Relaxed structures from a DFT study of interstitial Cl in amorphous InGaZnO4 of low density (5.53 g/cm³)

They can include metastable forms and reference structures, such as a clean host or a free molecule. Learned potentials proposed many of the starting structures, and made any amorphous part.

A periodic cell (ClGa24In24O96Zn24, charge -1), relaxed in r2SCAN:
169
Lattice="13.19 0 0 0 13.19 0 0 0 13.19" pbc="T T T"
In 8.034 4.729 0.147
Zn 8.444 7.635 0.175
In 11.416 4.671 0.339
O 11.27 11.717 0.301
O 5.624 0.905 0.361
Ga 3.058 7.134 0.514
Zn 11.841 7.955 0.46
O 0.337 0.655 0.57
O 9.925 8.802 0.621
Ga 5.706 9.336 0.592
Zn 9.379 12.6 0.582
O 9.934 1.254 0.667
O 4.412 3.753 0.705
O 4.583 7.943 1.161
O 7.464 3.036 1.276
Zn 11.754 1.129 1.436
O 7.684 6.4 1.554
O 0.594 11.08 1.575
Zn 1.53 4.098 1.716
O 9.836 4.682 1.69
O 2.167 6.105 1.727
O 3.361 12.529 1.85
Ga 12.003 11.291 1.949
O 8.711 11.491 1.97
Zn 1.467 12.832 1.966
O 12.895 4.774 2.083
In 6.507 1.341 2.186
O 12.673 7.727 2.163
O 6.673 9.207 2.24
In 9.265 2.693 2.404
Ga 4.258 3.796 2.52
In 8.98 9.533 2.519
Ga 0.622 6.433 2.658
In 5.976 7.066 2.674
O 11.352 2.45 2.919
O 11.513 12.823 2.904
O 2.575 3.505 3.142
O 11.091 10.182 3.111
O 6.123 12.687 3.093
O 5.221 5.198 3.176
O 8.306 1.098 3.251
O 5.414 2.632 3.44
In 9.13 5.899 3.359
Ga 4.355 12.449 3.386
O 9.685 7.874 3.488
Ga 12.038 4.026 3.604
Zn 11.576 8.351 3.636
O 0.86 0.369 3.658
In 8.104 12.34 3.788
Ga 6.018 9.861 3.93
Cl 2.115 8.97 3.978
Zn 12.309 1.046 4.091
O 8.438 3.909 4.09
Ga 6.584 4.36 4.244
O 11.002 5.335 4.305
O 4.517 10.841 4.263
O 0.9 5.921 4.417
O 7.219 6.23 4.386
O 3.631 0.539 4.467
O 5.453 8.212 4.477
O 7.701 10.347 4.483
Zn 11.096 11.608 4.509
Zn 1.752 4.143 4.807
O 13.099 3.308 4.965
Ga 1.938 0.223 5.074
O 12.485 8.046 5.323
In 4.568 2.194 5.414
Zn 1.262 7.525 5.467
O 9.413 12.054 5.453
Zn 3.256 10.25 5.604
Zn 12.078 6.141 5.67
Ga 6.482 7.343 5.742
O 11.59 1.169 5.844
O 6.024 3.645 5.832
O 12.126 11.01 5.964
O 2.902 3.315 6.079
Zn 8.987 3.706 6.094
O 2.088 11.789 6.105
O 7.897 8.259 6.511
Ga 12.242 2.752 6.559
O 1.587 1.018 6.679
In 8.314 10.416 6.672
In 10.026 0.285 6.905
O 8.713 1.932 6.939
O 8.164 5.295 6.911
In 11.807 9.121 6.924
O 4.894 0.83 6.974
O 10.786 3.794 7.027
O 5.453 6.603 7.036
O 10.702 6.815 7.14
Zn 6.273 4.874 7.303
O 13.009 5.417 7.32
O 1.542 7.465 7.336
O 6.471 11.148 7.264
In 0.176 11.947 7.293
Ga 8.852 6.918 7.398
O 3.512 9.555 7.363
Ga 1.942 2.759 7.599
In 3.158 13.014 7.717
O 9.991 9.622 7.76
Ga 11.312 5.251 8.023
O 0.071 2.57 8.096
O 0.255 9.89 8.113
Zn 6.777 12.778 8.137
Ga 2.015 9 8.22
O 8.815 12.357 8.258
O 11.664 12.99 8.316
Ga 1.281 5.945 8.395
Zn 5.118 10.285 8.405
Zn 5.103 2.043 8.503
O 2.177 4.371 8.53
Zn 4.959 7.366 8.746
O 3.11 1.767 8.827
O 5.444 3.925 8.843
In 8.231 2.246 8.914
O 1.308 12.619 8.974
O 4.046 11.767 9.119
O 8.864 7.319 9.205
O 6.57 1.078 9.256
O 3.217 6.711 9.435
In 13.029 0.959 9.462
Zn 3.771 4.794 9.511
O 5.825 8.922 9.503
Ga 9.932 8.893 9.485
O 8.208 4.178 9.569
O 11.196 5.239 9.84
O 11.638 8.14 9.834
In 10.084 12.52 9.966
O 5.962 6.269 10.134
O 1.889 9.112 10.077
O 9.476 1.332 10.232
O 0.731 6.456 10.184
Ga 6.548 4.581 10.254
In 12.967 9.782 10.275
O 11.049 10.689 10.254
Zn 9.42 5.263 10.636
In 7.255 7.826 10.611
In 2.616 11.676 10.608
Ga 2.912 1.818 10.661
Ga 12.158 6.574 10.687
O 1.071 1.874 10.916
Ga 2.268 7.341 10.925
O 8.834 9.349 10.907
O 3.77 3.401 11.039
O 11.757 0.5 11.133
O 0.655 11.38 11.417
O 3.369 0.3 11.536
In 10.364 2.021 11.931
O 6.611 3.964 11.949
O 8.409 6.352 11.91
O 8.974 11.864 11.964
Zn 7.471 10.665 12.053
O 9.784 4.004 12.218
O 3.232 6.052 12.191
In 10.408 10.179 12.235
O 12.467 9.302 12.406
Zn 12.686 12.565 12.394
O 11.881 6.379 12.496
O 3.126 10.885 12.504
Ga 0.581 2.151 12.646
Ga 3.277 4.27 12.558
O 6.966 8.72 12.595
O 1.958 8.168 12.652
Zn 5.778 2.626 12.888
O 12.103 2.802 12.979
O 1.683 3.515 13.133
In 1.27 10.087 13.072
O 5.869 11.038 13.122
In 4.346 12.493 13.174

A periodic cell (ClGa24In24O96Zn24, charge -1), relaxed in HSE06:
169
Lattice="13.19 0 0 0 13.19 0 0 0 13.19" pbc="T T T"
In 8.022 4.721 0.148
Zn 8.457 7.628 0.152
O 11.275 11.697 0.299
O 5.656 0.887 0.364
In 11.405 4.679 0.352
Ga 3.062 7.145 0.512
Zn 11.85 7.964 0.454
O 0.333 0.668 0.567
O 9.925 8.814 0.605
Ga 5.727 9.321 0.579
Zn 9.393 12.579 0.584
O 9.941 1.242 0.675
O 4.404 3.733 0.692
O 4.606 7.931 1.146
O 7.474 3.029 1.28
Zn 11.754 1.132 1.449
O 7.691 6.393 1.538
O 0.603 11.082 1.547
Zn 1.53 4.145 1.711
O 9.838 4.676 1.705
O 2.148 6.145 1.727
O 3.38 12.535 1.842
Ga 12.018 11.293 1.943
O 8.725 11.492 2.001
Zn 1.478 12.832 1.961
O 12.887 4.792 2.09
In 6.516 1.332 2.188
O 12.661 7.736 2.171
O 6.693 9.198 2.223
In 9.262 2.692 2.415
Ga 4.268 3.784 2.504
In 9.002 9.538 2.494
Ga 0.611 6.452 2.669
In 5.992 7.05 2.65
O 11.347 2.469 2.92
O 11.551 12.833 2.894
O 2.584 3.544 3.13
O 5.258 5.178 3.131
O 11.104 10.201 3.119
O 6.13 12.694 3.113
O 8.311 1.085 3.239
O 5.397 2.605 3.419
In 9.128 5.899 3.351
Ga 4.363 12.435 3.381
O 9.673 7.877 3.457
Ga 12.026 4.05 3.607
Zn 11.564 8.36 3.639
O 0.881 0.358 3.665
In 8.096 12.337 3.802
Ga 6.021 9.84 3.901
Cl 2.077 8.979 4.018
Zn 12.344 1.082 4.089
O 8.435 3.901 4.093
Ga 6.591 4.358 4.234
O 4.522 10.817 4.237
O 10.991 5.357 4.3
O 0.886 5.931 4.417
O 7.224 6.22 4.369
O 5.464 8.188 4.437
O 3.633 0.52 4.459
O 7.681 10.348 4.49
Zn 11.095 11.656 4.491
Zn 1.729 4.143 4.792
O 13.073 3.301 4.958
Ga 1.955 0.198 5.077
In 4.543 2.188 5.384
O 12.429 8.084 5.367
Zn 1.212 7.509 5.494
O 9.405 12.038 5.463
Zn 3.278 10.234 5.613
Zn 11.971 6.19 5.724
Ga 6.468 7.322 5.721
O 11.579 1.161 5.833
O 5.964 3.653 5.794
O 2.844 3.24 6.049
O 12.175 11.149 5.956
Zn 8.969 3.682 6.123
O 2.148 11.788 6.125
O 7.891 8.22 6.49
Ga 12.233 2.735 6.557
In 8.305 10.351 6.632
O 1.512 0.951 6.686
In 10.04 0.273 6.907
O 8.098 5.254 6.911
In 11.858 9.303 6.89
O 4.849 0.856 6.954
O 8.719 1.906 6.973
O 5.431 6.612 7.019
O 10.78 3.754 7.05
O 10.633 6.712 7.161
Zn 6.203 4.862 7.284
O 12.979 5.428 7.334
O 6.532 11.12 7.327
In 0.228 12.071 7.291
Ga 8.811 6.862 7.393
O 1.51 7.479 7.362
O 3.523 9.533 7.376
Ga 1.928 2.749 7.599
O 10.01 9.607 7.723
In 3.172 13.02 7.725
O 0.072 2.57 8.091
Ga 11.299 5.205 8.052
O 0.279 9.973 8.104
Ga 2.009 9.016 8.221
Zn 6.877 12.735 8.206
O 8.876 12.39 8.302
O 11.69 13.039 8.327
Ga 1.251 5.946 8.397
Zn 5.117 10.281 8.429
Zn 5.114 2.029 8.488
O 2.178 4.388 8.477
O 3.1 1.776 8.821
O 5.436 3.914 8.848
Zn 4.961 7.361 8.754
In 8.252 2.212 8.944
O 1.326 12.672 9.009
O 4.024 11.761 9.121
O 8.836 7.322 9.178
O 6.577 1.069 9.25
Ga 9.938 8.85 9.445
In 13.037 0.991 9.487
Zn 3.751 4.787 9.5
O 3.222 6.707 9.453
O 5.83 8.914 9.522
O 8.211 4.139 9.582
O 11.644 8.144 9.843
O 11.194 5.233 9.866
In 10.131 12.542 9.986
O 5.994 6.259 10.115
O 1.846 9.085 10.068
Ga 6.552 4.568 10.248
O 0.727 6.43 10.197
O 9.462 1.321 10.295
In 12.967 9.794 10.264
O 11.078 10.718 10.257
In 7.267 7.82 10.599
In 2.612 11.734 10.618
Ga 2.908 1.83 10.655
Zn 9.418 5.216 10.66
Ga 12.157 6.574 10.695
O 1.075 1.89 10.933
Ga 2.258 7.336 10.922
O 8.876 9.323 10.883
O 3.747 3.416 11.031
O 11.772 0.527 11.145
O 0.659 11.385 11.408
O 3.398 0.329 11.535
O 6.612 3.958 11.947
O 8.406 6.334 11.906
In 10.367 2.023 11.964
Zn 7.469 10.662 12.044
O 8.982 11.836 11.974
O 3.215 6.049 12.207
In 10.419 10.168 12.207
O 9.776 3.992 12.253
O 12.48 9.303 12.394
Zn 12.687 12.564 12.397
O 11.87 6.375 12.504
O 3.115 10.928 12.489
Ga 3.272 4.27 12.556
O 1.992 8.193 12.642
O 6.985 8.727 12.574
Ga 0.576 2.168 12.657
Zn 5.787 2.618 12.897
O 12.103 2.828 12.978
In 1.279 10.097 13.045
O 1.688 3.515 13.146
O 5.855 11.021 13.111
In 4.36 12.497 13.172
